Relaxed surfaces of HgZn3Se4 (P-43m)

Miller indices refer to the conventional cell with roughly a = 5.7 Å. A slab's termination, or an adsorbate's site, needn't be the most stable one. Unless it was free, the lattice is the bulk crystal's, which may come from another functional.

A (110) slab (3 Hg, 12 Se and 9 Zn atoms), relaxed in LDA with the first 8 atoms held:
24
Lattice="5.6889 0 0 0 8.0453 0 0 0 24.3021" pbc="T T F"
Se 1.497 4.023 11.093
Zn 2.844 2.011 11.198
Zn 2.844 6.034 11.198
Se 1.497 0 11.304
Zn 0 0 13.209
Se 4.192 1.906 13.209
Hg 0 4.023 13.209
Se 4.192 6.139 13.209
Se 1.584 0 6.864
Se 1.31 4.023 7.089
Zn 2.474 2.043 7.682
Zn 2.474 6.002 7.682
Hg 0.153 0 9.021
Zn 0.034 4.023 9.125
Se 4.258 2.089 9.237
Se 4.258 5.957 9.237
Se 1.523 0 15.107
Zn 2.895 1.997 15.28
Se 1.546 4.023 15.303
Zn 2.895 6.049 15.28
Zn 5.315 4.023 16.655
Hg 5.272 0 16.78
Se 4.082 2.154 17.358
Se 4.082 5.891 17.358

A (100) slab (3 Hg, 12 Se and 9 Zn atoms), relaxed in LDA:
24
Lattice="5.6889 0 0 0 5.6889 0 0 0 31.2067" pbc="T T F"
Zn 2.844 0 8.329
Se 4.291 1.71 8.358
Se 1.398 3.979 8.358
Hg 0 0 9.801
Zn 2.844 2.844 9.968
Se 1.476 1.458 11.409
Se 4.213 4.231 11.409
Zn 0 2.844 12.746
Zn 2.844 0 12.771
Se 4.194 1.505 14.106
Se 1.495 4.183 14.106
Hg 0 0 15.603
Zn 2.844 2.844 15.603
Se 1.505 1.495 17.1
Se 4.183 4.194 17.1
Zn 0 2.844 18.435
Zn 2.844 0 18.461
Se 4.231 1.476 19.798
Se 1.458 4.213 19.798
Zn 2.844 2.844 21.239
Hg 0 0 21.405
Se 1.71 1.398 22.849
Se 3.979 4.291 22.849
Zn 0 2.844 22.878

A (310) slab (6 Hg, 24 Se and 18 Zn atoms), relaxed in LDA with the first 24 atoms held:
48
Lattice="5.6889 0 0 0 17.9898 0 0 0 27.6324" pbc="T T F"
Se 4.192 17.896 11.52
Zn 2.844 4.497 11.567
Se 4.192 9.089 11.615
Zn 2.844 13.492 11.567
Se 1.497 15.339 12.373
Hg 0 1.799 12.467
Zn 0 10.794 12.467
Se 1.497 6.249 12.561
Se 4.192 12.499 13.319
Se 4.192 3.692 13.414
Zn 2.844 8.095 13.366
Zn 2.844 17.09 13.366
Se 1.497 9.942 14.172
Zn 0 5.397 14.266
Hg 0 14.392 14.266
Se 1.497 0.852 14.36
Se 4.192 7.102 15.118
Zn 2.844 2.698 15.165
Zn 2.844 11.693 15.165
Se 4.192 16.285 15.213
Se 1.497 4.545 15.971
Zn 0 0 16.065
Hg 0 8.995 16.065
Se 1.497 13.445 16.159
Se 3.895 1.942 7.916
Hg 5.604 0.252 8.115
Se 1.621 16.738 8.913
Zn 5.171 3.338 9.405
Se 3.963 5.309 9.581
Se 3.996 14.599 9.682
Zn 2.744 0.746 9.755
Hg 0.017 12.904 9.945
Se 1.475 2.708 10.516
Zn 5.645 16.129 10.658
Se 1.723 11.425 10.783
Hg 5.278 6.914 11.012
Zn 2.445 6.556 16.574
Se 4.443 1.953 16.886
Se 4.183 10.93 17.014
Zn 2.808 15.343 16.971
Zn 2.845 0.48 17.426
Zn 5.616 12.729 17.874
Se 1.247 16.962 17.913
Se 1.37 7.951 18.102
Zn 2.331 10.051 18.217
Se 4.376 14.625 18.734
Zn 2.793 13.087 19.141
Se 1.191 11.591 19.652

A (210) slab (5 Hg, 20 Se and 15 Zn atoms), relaxed in LDA with the first 16 atoms held:
40
Lattice="5.6889 0 0 0 12.7207 0 0 0 27.4634" pbc="T T F"
Se 1.497 10.846 11.422
Se 4.192 4.552 11.556
Zn 2.844 0 12.158
Zn 0 6.36 12.158
Se 4.192 8.168 12.761
Se 1.497 1.875 12.894
Zn 2.844 3.816 13.43
Hg 0 10.177 13.43
Se 1.497 5.758 13.966
Se 4.192 12.185 14.1
Zn 0 1.272 14.702
Zn 2.844 7.632 14.702
Se 4.192 3.08 15.305
Se 1.497 9.507 15.438
Hg 0 5.088 15.975
Zn 2.844 11.449 15.975
Se 1.184 12.3 7.747
Hg 4.619 6.167 8.499
Zn 2.761 10.877 8.503
Se 1.473 3.431 8.656
Zn 2.373 1.296 8.909
Se 4.369 9.398 9.036
Zn 5.595 11.408 9.655
Zn 2.63 5.154 9.82
Se 1.279 7.073 10.208
Se 4.207 0.615 10.264
Hg 0.161 2.693 10.772
Zn 2.828 8.801 10.876
Se 1.484 0.666 16.552
Se 4.177 7.146 16.561
Zn 5.626 8.974 17.232
Zn 2.923 2.466 17.28
Se 1.727 4.467 17.879
Se 4.062 10.671 17.931
Hg 5.189 0.186 18.187
Zn 2.829 6.553 18.458
Zn 5.417 4.198 19.058
Se 0.897 7.856 19.247
Se 4.176 2.235 19.33
Se 4.856 6.334 19.978
